Relaxed structures: R-3m BaTiF6(11-20) on I-42d CuAlS2(101)

2 cells of BaTiF6(11-20) on 2 of CuAlS2(101), with [1-102] along [11-1]; the film is strained by +1.1% and +0.4% in the plane and −0.1% along its normal. The learned potential PET-MAD placed the film on the substrate, for up to three pairs of terminations. DFT then relaxed up to 6 Å on each side of the interface, with the rest of the substrate held and the rest of the film rigid, and the same atoms of each slab alone.

The interface (16 Al, 10 Ba, 16 Cu, 60 F, 32 S and 10 Ti atoms), relaxed in r2SCAN+rVV10:
144
Lattice="-2.6386 5.8518 0 -7.9158 -5.8518 0 0 0 50.4" pbc="T T F"
S -9.568 -1.872 6.621
S -4.291 -1.872 6.621
Cu -8.013 -3.168 7.23
Cu -5.374 2.683 7.23
Cu -8.242 -0.597 7.859
Cu -2.965 -0.597 7.859
S -6.486 -4.327 8.16
S -3.848 1.525 8.16
Al -5.192 -2.464 8.563
Al -2.554 3.387 8.563
S -6.527 -0.74 9.277
S -1.249 -0.739 9.277
Al -7.925 -4.789 9.859
Al -5.286 1.062 9.859
S -6.608 2.801 10.416
S -1.331 2.801 10.416
Cu -7.917 -1.281 11.02
Cu -2.64 -1.281 11.02
S -9.27 0.474 11.615
S -3.993 0.474 11.615
Cu -5.277 -3.618 12.204
Cu -2.639 2.234 12.204
S -6.596 -1.842 12.824
S -3.958 4.01 12.824
Al -5.277 -0.097 13.381
Al -2.639 5.755 13.381
S -6.562 1.663 13.97
S -1.285 1.663 13.97
Al -7.916 -2.428 14.559
Al -5.277 3.424 14.559
S -9.235 -0.683 15.117
S -3.958 -0.683 15.117
Cu -7.916 1.093 15.737
Cu -2.639 1.093 15.737
S -6.631 -2.999 16.325
S -3.993 2.853 16.325
Cu -5.277 -1.238 16.914
Cu -2.639 4.614 16.914
S -6.597 0.538 17.534
S -1.319 0.538 17.534
Al -7.916 -3.569 18.092
Al -5.277 2.283 18.092
S -9.2 -1.809 18.68
S -3.923 -1.809 18.68
Al -7.915 -0.053 19.263
Al -2.605 -0.062 19.302
S -3.911 1.704 19.8
S -6.616 -4.175 19.853
Cu -5.274 -2.407 20.488
Cu -2.615 3.482 20.499
S -6.632 -0.619 21.008
S -1.324 -0.598 21.087
Cu -5.14 1.03 21.603
Cu -7.842 -4.7 21.778
S -6.407 2.879 22.102
S -1.329 2.908 22.322
Al -7.881 -1.184 22.836
Al -2.651 -1.116 22.884
Al -5.662 -3.404 23.131
S -3.955 0.584 23.485
S -9.183 0.488 23.581
Al -2.786 2.408 24.005
S -6.396 -1.789 24.324
S -4.059 4.115 24.628
F -2.004 2.142 25.583
F -7.626 -3.129 26.649
F -6.884 -0.28 26.585
F -4.05 -0.047 26.595
F -9.739 -1.517 27.259
Ti -1.336 2.557 27.449
F -0.983 0.709 27.605
F -5.072 -2.131 27.656
Ti -5.454 -0.285 27.733
Ba -4.885 4.132 27.779
Ba -8.684 1.067 27.855
F -5.829 1.565 27.86
F -2.997 2.284 28.266
F -8.397 -3.029 29.053
F -6.767 -0.613 29.085
F -4.172 -0.145 29.136
F -5.51 -3.489 30.133
F -1.552 -0.523 30.123
F -9.414 -0.184 30.105
F -5.416 2.83 30.174
F -2.473 3.638 31.327
F -8.495 -4.4 31.419
Ba -7.446 -1.827 31.4
F -6.379 0.746 31.395
Ba -3.511 1.079 31.41
Ti -6.787 2.567 31.425
Ti -2.837 5.478 31.421
F -4.586 -1.472 31.455
F -5.466 -3.529 32.723
F -1.508 -0.603 32.723
F -9.423 -0.171 32.718
F -5.466 2.755 32.718
F -8.11 -3.1 33.776
F -6.787 -0.609 33.781
F -4.152 -0.174 33.776
F -2.829 2.317 33.781
F -5.035 -2.216 35.087
F -9.857 -1.49 35.082
Ti -5.468 -0.39 35.085
F -1.077 0.71 35.087
Ba -8.763 1.075 35.083
F -5.899 1.436 35.082
Ti -1.51 2.536 35.085
Ba -4.805 4.001 35.083
F -8.104 -3.097 36.388
F -6.786 -0.603 36.393
F -4.146 -0.171 36.388
F -2.828 2.323 36.393
F -9.429 -0.174 37.446
F -5.471 2.752 37.446
F -5.468 -3.535 37.451
F -1.51 -0.609 37.451
F -8.537 -4.416 38.752
Ba -7.444 -1.851 38.753
F -4.58 -1.49 38.752
F -6.354 0.71 38.757
Ba -3.486 1.075 38.753
Ti -6.787 2.536 38.755
F -2.396 3.636 38.757
Ti -2.829 5.462 38.755
F -5.489 -3.539 40.034
F -1.531 -0.613 40.034
F -9.402 -0.158 40.029
F -5.444 2.767 40.029
F -8.117 -3.142 41.164
F -6.78 -0.563 41.166
F -4.159 -0.216 41.164
F -2.822 2.363 41.166
Ba -8.763 1.074 42.327
Ba -4.805 4 42.327
F -5.176 -2.258 42.523
F -9.72 -1.444 42.514
Ti -5.468 -0.388 42.538
F -1.218 0.668 42.523
F -5.763 1.482 42.514
Ti -1.511 2.538 42.538
F -8.031 -3.267 43.727
F -6.863 -0.429 43.729
F -4.074 -0.341 43.727
F -2.905 2.497 43.729

The strained slab of R-3m BaTiF6(11-20) alone (10 Ba, 60 F and 10 Ti atoms), relaxed in r2SCAN+rVV10:
80
Lattice="-2.6386 5.8518 0 -7.9158 -5.8518 0 0 0 30.72" pbc="T T F"
F -8.021 -3.282 6.721
F -6.874 -0.431 6.722
F -4.063 -0.357 6.721
F -2.916 2.494 6.721
F -5.188 -2.266 7.931
F -9.707 -1.45 7.932
Ti -5.468 -0.395 7.898
F -1.229 0.661 7.931
F -5.747 1.476 7.932
Ti -1.51 2.531 7.898
Ba -8.766 1.068 8.155
Ba -4.808 3.994 8.154
F -8.115 -3.153 9.277
F -6.778 -0.562 9.278
F -4.157 -0.228 9.277
F -2.82 2.363 9.278
F -5.494 -3.538 10.431
F -1.536 -0.612 10.431
F -9.4 -0.181 10.429
F -5.442 2.745 10.428
Ba -7.446 -1.858 11.636
Ba -3.488 1.067 11.636
F -8.517 -4.428 11.695
F -4.559 -1.502 11.696
F -6.377 0.711 11.699
Ti -6.786 2.531 11.73
F -2.419 3.637 11.699
Ti -2.828 5.457 11.73
F -5.466 -3.536 13.016
F -1.508 -0.61 13.016
F -9.423 -0.177 13.012
F -5.465 2.749 13.012
F -8.109 -3.106 14.07
F -6.786 -0.616 14.074
F -4.151 -0.181 14.07
F -2.829 2.31 14.074
F -5.034 -2.223 15.381
F -9.856 -1.497 15.376
Ti -5.467 -0.397 15.378
F -1.076 0.703 15.381
Ba -8.762 1.068 15.376
F -5.898 1.429 15.376
Ti -1.509 2.529 15.378
Ba -4.804 3.994 15.376
F -8.104 -3.103 16.681
F -6.785 -0.61 16.686
F -4.146 -0.177 16.681
F -2.827 2.316 16.686
F -5.467 -3.542 17.744
F -1.509 -0.616 17.744
F -9.428 -0.18 17.739
F -5.47 2.745 17.739
F -8.537 -4.423 19.046
Ba -7.443 -1.858 19.046
F -4.579 -1.497 19.046
Ba -3.485 1.068 19.046
Ti -6.786 2.529 19.048
Ti -2.828 5.455 19.048
F -6.354 0.703 19.051
F -2.396 3.629 19.051
F -5.488 -3.546 20.327
F -1.53 -0.62 20.327
F -9.401 -0.165 20.322
F -5.443 2.761 20.322
F -8.116 -3.149 21.458
F -6.779 -0.569 21.459
F -4.158 -0.223 21.458
F -2.821 2.357 21.459
Ba -8.762 1.067 22.621
Ba -4.804 3.993 22.621
F -5.175 -2.265 22.816
F -9.72 -1.45 22.807
Ti -5.468 -0.395 22.831
F -1.217 0.661 22.816
F -5.762 1.476 22.807
Ti -1.51 2.531 22.831
F -8.031 -3.274 24.02
F -6.863 -0.436 24.022
F -4.073 -0.348 24.02
F -2.905 2.49 24.022

The interface (16 Al, 10 Ba, 16 Cu, 60 F, 32 S and 10 Ti atoms), relaxed in r2SCAN+rVV10:
144
Lattice="-2.6386 5.8518 0 -7.9158 -5.8518 0 0 0 50.4" pbc="T T F"
S -6.588 -4.226 6.619
S -3.95 1.626 6.619
S -6.609 -0.674 7.551
S -1.332 -0.674 7.551
Al -5.691 -2.648 7.777
Al -3.052 3.203 7.777
Al -7.905 -4.879 8.257
Al -5.266 0.973 8.257
S -9.143 -3.061 8.961
S -6.504 2.791 8.961
Cu -7.759 -1.277 9.42
Cu -2.482 -1.278 9.42
S -9.264 0.417 10.074
S -3.987 0.417 10.074
Cu -5.319 -3.644 10.623
Cu -2.68 2.208 10.623
S -6.584 -1.848 11.3
S -3.945 4.004 11.3
Al -5.277 -0.097 11.848
Al -2.639 5.755 11.848
S -6.562 1.663 12.437
S -1.285 1.663 12.437
Al -7.916 -2.428 13.025
Al -5.277 3.424 13.025
S -9.235 -0.683 13.583
S -3.958 -0.683 13.583
Cu -7.916 1.093 14.203
Cu -2.639 1.093 14.203
S -6.631 -2.999 14.792
S -3.993 2.853 14.792
Cu -5.277 -1.238 15.381
Cu -2.639 4.614 15.381
S -6.597 0.538 16
S -1.319 0.538 16
Al -7.916 -3.569 16.558
Al -5.277 2.283 16.558
S -9.2 -1.809 17.147
S -3.923 -1.809 17.147
Al -7.916 -0.048 17.736
Al -2.639 -0.048 17.736
S -6.596 -4.156 18.293
S -3.958 1.696 18.293
Cu -5.277 -2.38 18.913
Cu -2.639 3.472 18.913
S -6.63 -0.617 19.505
S -1.333 -0.612 19.489
Cu -7.9 -4.71 20.118
Cu -5.286 1.146 20.093
S -9.232 -2.93 20.714
S -6.594 2.924 20.698
Al -2.621 -1.2 21.247
Al -7.896 -1.208 21.285
S -3.846 0.618 21.791
S -9.168 0.579 21.871
Al -5.138 -3.577 22.539
Al -2.595 2.383 22.523
S -6.449 -1.736 22.982
S -3.894 4.203 23
Cu -5.498 0.37 23.199
Cu -0.295 0.438 23.338
Cu -7.977 -2.842 23.978
Cu -5.309 3.027 24.118
S -6.854 1.584 24.414
S -1.703 1.772 24.465
F -8.816 0.406 26.441
F -4.855 3.401 26.35
F -5.017 -2.418 26.581
F -0.985 0.055 26.688
F -7.849 -3.568 27.527
F -3.755 -0.526 27.624
Ti -7.471 -5.407 27.738
Ti -3.534 -2.398 27.682
F -5.92 1.589 27.751
Ba -2.81 1.959 27.848
Ba -6.856 -0.96 27.893
F -9.683 -1.397 27.954
F -4.76 3.654 28.934
F -8.732 0.806 29.004
F -4.766 -2.493 29.106
F -0.806 0.408 29.172
F -7.457 -2.298 30.132
F -3.499 0.658 30.141
F -6.184 0.222 30.193
F -2.237 3.101 30.221
Ba -5.473 -3.893 31.409
Ba -1.516 -0.975 31.4
F -9.175 -0.635 31.366
F -5.227 2.308 31.382
F -8.337 -4.264 31.527
Ti -8.78 -2.458 31.466
F -4.396 -1.328 31.5
Ti -4.819 0.485 31.463
F -7.464 -2.19 32.752
F -6.146 0.303 32.756
F -3.506 0.736 32.752
F -2.188 3.229 32.756
F -4.828 -2.628 33.814
F -0.87 0.297 33.814
F -8.789 0.733 33.81
F -4.831 3.659 33.81
Ti -7.466 -5.335 35.118
F -7.898 -3.509 35.116
Ti -3.508 -2.409 35.118
F -9.672 -1.309 35.121
Ba -6.804 -0.944 35.116
F -3.94 -0.583 35.116
F -5.714 1.616 35.121
Ba -2.846 1.982 35.116
F -4.826 -2.622 36.426
F -0.868 0.303 36.426
F -8.784 0.736 36.422
F -4.826 3.662 36.422
F -7.47 -2.193 37.48
F -6.147 0.298 37.484
F -3.512 0.733 37.48
F -2.189 3.223 37.484
F -8.353 -4.235 38.791
Ba -5.485 -3.87 38.786
Ti -8.786 -2.409 38.788
F -4.395 -1.31 38.791
Ba -1.527 -0.944 38.786
F -9.217 -0.583 38.785
Ti -4.828 0.517 38.788
F -5.259 2.343 38.785
F -7.443 -2.178 40.062
F -6.168 0.293 40.067
F -3.485 0.748 40.062
F -2.211 3.219 40.067
F -4.82 -2.582 41.199
F -0.862 0.344 41.199
F -8.796 0.691 41.198
F -4.838 3.617 41.198
Ba -6.804 -0.945 42.361
Ba -2.846 1.981 42.361
F -7.761 -3.463 42.547
F -3.803 -0.537 42.547
Ti -7.467 -5.333 42.571
Ti -3.509 -2.407 42.571
F -9.813 -1.351 42.556
F -5.855 1.575 42.556
F -4.904 -2.448 43.762
F -0.946 0.478 43.762
F -8.711 0.566 43.76
F -4.753 3.491 43.76
